Relaxed structures from a DFT study of the reaction Si3H8(g) → Si2H5* + SiH3* (dissociative adsorption) at the two atoms of one dimer (bare Si and bare Si) on otherwise H-covered Si(001)-2×1

They can include metastable forms and reference structures, such as a clean host or a free molecule. Learned potentials proposed many of the starting structures, and made any amorphous part.

A slab (H54Si115), relaxed in r2SCAN+rVV10 with the first 64 atoms held:
169
Lattice="15.3748 0 0 0 15.3748 0 0 0 27.5" pbc="T T F"
H 1.922 0.789 6
H 5.766 0.789 6
H 9.609 0.789 6
H 13.453 0.789 6
H 1.922 3.055 6
H 5.766 3.055 6
H 9.609 3.055 6
H 13.453 3.055 6
H 1.922 4.633 6
H 5.766 4.633 6
H 9.609 4.633 6
H 13.453 4.633 6
H 1.922 6.899 6
H 5.766 6.899 6
H 9.609 6.899 6
H 13.453 6.899 6
H 1.922 8.476 6
H 5.766 8.476 6
H 9.609 8.476 6
H 13.453 8.476 6
H 1.922 10.742 6
H 5.766 10.742 6
H 9.609 10.742 6
H 13.453 10.742 6
H 1.922 12.32 6
H 5.766 12.32 6
H 9.609 12.32 6
H 13.453 12.32 6
H 1.922 14.586 6
H 5.766 14.586 6
H 9.609 14.586 6
H 13.453 14.586 6
Si 1.922 1.922 6.968
Si 5.766 1.922 6.968
Si 9.609 1.922 6.968
Si 13.453 1.922 6.968
Si 1.922 5.766 6.968
Si 5.766 5.766 6.968
Si 9.609 5.766 6.968
Si 13.453 5.766 6.968
Si 1.922 9.609 6.968
Si 5.766 9.609 6.968
Si 9.609 9.609 6.968
Si 13.453 9.609 6.968
Si 1.922 13.453 6.968
Si 5.766 13.453 6.968
Si 9.609 13.453 6.968
Si 13.453 13.453 6.968
Si 0 1.922 8.327
Si 3.844 1.922 8.327
Si 7.687 1.922 8.327
Si 11.531 1.922 8.327
Si 0 5.766 8.327
Si 3.844 5.766 8.327
Si 7.687 5.766 8.327
Si 11.531 5.766 8.327
Si 0 9.609 8.327
Si 3.844 9.609 8.327
Si 7.687 9.609 8.327
Si 11.531 9.609 8.327
Si 0 13.453 8.327
Si 3.844 13.453 8.327
Si 7.687 13.453 8.327
Si 11.531 13.453 8.327
Si 3.876 -0.001 9.682
Si 7.655 0 9.684
Si 11.562 0 9.685
Si 15.34 0 9.686
Si 3.881 3.846 9.688
Si 7.653 3.843 9.682
Si 11.567 3.843 9.682
Si 15.345 3.844 9.685
Si 3.878 7.687 9.685
Si 7.649 7.688 9.684
Si 11.558 7.687 9.685
Si 15.344 7.687 9.684
Si 3.882 11.53 9.687
Si 7.652 11.533 9.682
Si 11.566 11.533 9.681
Si 15.345 11.531 9.684
Si 9.611 3.837 10.949
Si 9.61 11.541 10.946
Si 9.608 0.001 10.961
Si 1.924 3.845 10.96
Si 1.922 7.685 10.96
Si 9.604 7.688 10.959
Si 1.925 11.53 10.958
Si 1.922 15.373 10.957
Si 13.45 0.001 11.129
Si 13.454 3.842 11.125
Si 5.771 3.853 11.135
Si 5.763 7.688 11.131
Si 13.451 7.686 11.121
Si 5.77 11.523 11.135
Si 13.454 11.535 11.123
Si 5.764 15.373 11.122
Si 1.924 1.92 12.272
Si 9.605 1.924 12.274
Si 1.922 5.765 12.281
Si 9.571 5.758 12.265
Si 1.925 9.608 12.275
Si 9.57 9.621 12.261
Si 1.922 13.452 12.274
Si 9.605 13.453 12.274
Si 5.767 1.92 12.52
Si 13.45 1.924 12.533
Si 5.786 5.775 12.543
Si 13.459 5.767 12.525
Si 5.786 9.602 12.545
Si 13.457 9.607 12.518
Si 5.766 13.452 12.524
Si 13.45 13.452 12.532
Si 11.414 5.735 13.741
Si 11.413 9.647 13.733
Si 0.112 1.919 13.765
Si 3.739 1.919 13.762
Si 7.791 1.927 13.766
Si 11.416 1.926 13.773
Si 0.108 5.761 13.781
Si 3.743 5.77 13.766
Si 7.808 5.845 13.806
Si 7.81 9.534 13.806
Si 0.109 9.611 13.765
Si 3.741 9.606 13.767
Si 7.792 13.447 13.768
Si 0.109 13.452 13.767
Si 3.735 13.451 13.766
Si 11.416 13.452 13.771
Si 10.511 7.694 14.666
Si 3.128 -0.001 14.985
Si 8.396 0.001 14.983
Si 10.804 0.001 14.989
Si 0.736 3.833 14.987
Si 3.141 3.843 14.98
Si 10.769 3.844 14.985
Si 8.364 3.869 14.973
Si 0.719 7.691 14.986
Si 3.128 7.688 14.991
Si 0.719 11.531 14.986
Si 3.128 11.528 14.986
Si 8.37 11.507 14.976
Si 10.778 11.534 14.987
Si 0.72 15.373 14.986
Si 8.23 7.69 15.269
H 11.474 7.662 16.17
H 0.184 0.001 16.38
H 3.663 0.001 16.379
H 7.864 0.001 16.379
H 11.339 0.001 16.383
H 0.224 3.811 16.389
H 3.67 3.839 16.377
H 7.856 3.843 16.378
H 11.31 3.87 16.379
H 0.179 7.708 16.381
H 3.655 7.689 16.388
H 0.181 11.527 16.38
H 3.658 11.532 16.382
H 7.86 11.531 16.38
H 11.333 11.504 16.375
H 13.704 5.505 16.53
Si 11.84 7.752 17.669
H 12.526 9.068 17.747
Si 13.306 5.934 17.893
H 12.614 4.822 18.587
H 9.141 6.393 18.55
H 8.999 8.838 18.637
H 14.502 6.341 18.67
Si 9.847 7.651 18.882
H 10.26 7.621 20.312

A slab (H54Si115), relaxed in r2SCAN+rVV10 with the first 64 atoms held:
169
Lattice="15.3748 0 0 0 15.3748 0 0 0 27.5" pbc="T T F"
H 1.922 0.789 6
H 5.766 0.789 6
H 9.609 0.789 6
H 13.453 0.789 6
H 1.922 3.055 6
H 5.766 3.055 6
H 9.609 3.055 6
H 13.453 3.055 6
H 1.922 4.633 6
H 5.766 4.633 6
H 9.609 4.633 6
H 13.453 4.633 6
H 1.922 6.899 6
H 5.766 6.899 6
H 9.609 6.899 6
H 13.453 6.899 6
H 1.922 8.476 6
H 5.766 8.476 6
H 9.609 8.476 6
H 13.453 8.476 6
H 1.922 10.742 6
H 5.766 10.742 6
H 9.609 10.742 6
H 13.453 10.742 6
H 1.922 12.32 6
H 5.766 12.32 6
H 9.609 12.32 6
H 13.453 12.32 6
H 1.922 14.586 6
H 5.766 14.586 6
H 9.609 14.586 6
H 13.453 14.586 6
Si 1.922 1.922 6.968
Si 5.766 1.922 6.968
Si 9.609 1.922 6.968
Si 13.453 1.922 6.968
Si 1.922 5.766 6.968
Si 5.766 5.766 6.968
Si 9.609 5.766 6.968
Si 13.453 5.766 6.968
Si 1.922 9.609 6.968
Si 5.766 9.609 6.968
Si 9.609 9.609 6.968
Si 13.453 9.609 6.968
Si 1.922 13.453 6.968
Si 5.766 13.453 6.968
Si 9.609 13.453 6.968
Si 13.453 13.453 6.968
Si 0 1.922 8.327
Si 3.844 1.922 8.327
Si 7.687 1.922 8.327
Si 11.531 1.922 8.327
Si 0 5.766 8.327
Si 3.844 5.766 8.327
Si 7.687 5.766 8.327
Si 11.531 5.766 8.327
Si 0 9.609 8.327
Si 3.844 9.609 8.327
Si 7.687 9.609 8.327
Si 11.531 9.609 8.327
Si 0 13.453 8.327
Si 3.844 13.453 8.327
Si 7.687 13.453 8.327
Si 11.531 13.453 8.327
Si 3.877 0 9.685
Si 7.655 0.001 9.683
Si 11.567 0 9.682
Si 15.344 0.001 9.682
Si 3.873 3.843 9.683
Si 7.653 3.843 9.681
Si 11.567 3.843 9.683
Si 15.338 3.845 9.686
Si 3.876 7.688 9.685
Si 7.661 7.688 9.686
Si 11.567 7.688 9.686
Si 15.34 7.687 9.685
Si 3.874 11.531 9.685
Si 7.651 11.532 9.681
Si 11.564 11.53 9.685
Si 15.338 11.53 9.685
Si 9.608 3.838 10.948
Si 1.923 0 10.959
Si 9.612 0.001 10.952
Si 1.919 3.844 10.958
Si 1.921 7.688 10.959
Si 9.614 7.688 10.966
Si 1.919 11.53 10.959
Si 9.604 11.534 10.953
Si 13.457 0.003 11.122
Si 5.764 3.84 11.121
Si 13.45 3.851 11.133
Si 5.77 7.689 11.123
Si 13.455 7.687 11.132
Si 5.765 11.533 11.125
Si 13.451 11.525 11.131
Si 5.767 15.373 11.126
Si 1.922 1.922 12.274
Si 9.617 1.921 12.267
Si 1.918 5.766 12.275
Si 9.643 5.756 12.27
Si 1.918 9.608 12.277
Si 9.641 9.615 12.279
Si 1.923 13.452 12.274
Si 9.612 13.455 12.265
Si 5.766 1.921 12.526
Si 13.454 1.923 12.524
Si 5.758 5.765 12.52
Si 13.437 5.77 12.542
Si 5.761 9.609 12.528
Si 13.44 9.606 12.54
Si 5.768 13.451 12.531
Si 13.458 13.456 12.518
Si 7.798 5.723 13.742
Si 0.11 1.923 13.767
Si 3.735 1.922 13.768
Si 7.803 1.916 13.756
Si 11.426 1.929 13.766
Si 0.104 5.767 13.768
Si 3.733 5.765 13.768
Si 11.415 5.83 13.803
Si 0.104 9.606 13.771
Si 3.732 9.61 13.771
Si 11.42 9.553 13.801
Si 7.799 9.652 13.763
Si 0.109 13.453 13.767
Si 3.735 13.453 13.769
Si 7.805 13.453 13.765
Si 11.428 13.457 13.75
Si 8.662 7.68 14.705
Si 0.718 0 14.986
Si 3.126 0 14.987
Si 8.415 0 14.983
Si 10.823 0.001 14.978
Si 0.716 3.846 14.987
Si 3.125 3.843 14.987
Si 8.432 3.824 14.982
Si 10.84 3.863 14.98
Si 0.718 7.686 14.991
Si 3.127 7.687 14.988
Si 0.714 11.53 14.987
Si 3.123 11.533 14.989
Si 8.449 11.55 14.999
Si 10.86 11.528 14.97
Si 10.976 7.693 15.221
H 7.886 7.731 16.272
H 0.184 0 16.38
H 3.662 0.001 16.381
H 7.877 0.003 16.376
H 0.184 3.843 16.382
H 3.663 3.845 16.381
H 7.865 3.825 16.364
H 11.349 3.838 16.385
H 0.192 7.682 16.389
H 3.669 7.686 16.38
H 0.181 11.533 16.383
H 3.66 11.532 16.383
H 7.892 11.542 16.385
H 11.402 11.586 16.359
H 11.357 15.369 16.372
H 9.148 5.877 17.249
H 13.124 8.921 17.442
H 9.866 10.013 17.48
Si 8.597 7.208 17.583
H 12.432 6.689 18.146
H 7.353 7.022 18.386
Si 12.318 8.142 18.413
Si 10.083 8.831 18.352
H 9.59 9.209 19.714
H 12.857 8.407 19.779
